Relaxed crystal structures

PbF3 (P42/mcm), relaxed in r2SCAN+rVV10:
{"group": "P4_2/mcm", "cell": {"a": 5.321, "c": 8.81}, "sites": [["Pb", "2a", 0, 0, 0], ["Pb", "2d", 0.5, 0.5, 0.25], ["F", "4i", 0.2809, 0.2809, 0], ["F", "8o", 0.2029, 0.2029, 0.342]]}

PbF3 (R-3), relaxed in r2SCAN+rVV10:
{"group": "R-3", "cell": {"a": 7.16, "c": 7.286}, "sites": [["Pb", "3a", 0, 0, 0], ["Pb", "3b", 0, 0, 0.5], ["F", "18f", 0.1895, 0.2421, 0.1856]]}

PbF3 (P1), relaxed in r2SCAN+rVV10:
{"group": "P1", "cell": {"a": 4.813, "b": 4.813, "c": 4.838, "alpha": 96.65, "beta": 97.36, "gamma": 96.28}, "sites": [["Pb", "1a", 0, 0, 0], ["Pb", "1a", 0.5202, 0.5139, 0.4698], ["F", "1a", 0.3718, 0.2458, 0.9632], ["F", "1a", 0.933, 0.3697, 0.2389], ["F", "1a", 0.2258, 0.9295, 0.3751], ["F", "1a", 0.6261, 0.7729, 0.0731], ["F", "1a", 0.0418, 0.6235, 0.7637], ["F", "1a", 0.7517, 0.054, 0.631]]}

Pb2Zn3F12 (R-3), relaxed in r2SCAN+rVV10:
{"group": "R-3", "cell": {"a": 10.867, "c": 7.133}, "sites": [["Pb", "3a", 0, 0, 0], ["Pb", "3b", 0, 0, 0.5], ["Zn", "9d", 0.5, 0, 0.5], ["F", "18f", 0.1577, 0.1346, 0.3166], ["F", "18f", 0.0242, 0.247, 0.0493]]}

Pb2F7 (I4/m), relaxed in r2SCAN+rVV10:
{"group": "I4/m", "cell": {"a": 7.849, "c": 8.93}, "sites": [["Pb", "2a", 0, 0, 0], ["Pb", "2b", 0, 0, 0.5], ["Pb", "4c", 0, 0.5, 0], ["F", "4e", 0, 0, 0.2234], ["F", "8h", 0.2439, 0.109, 0], ["F", "16i", 0.5509, 0.1939, 0.1461]]}
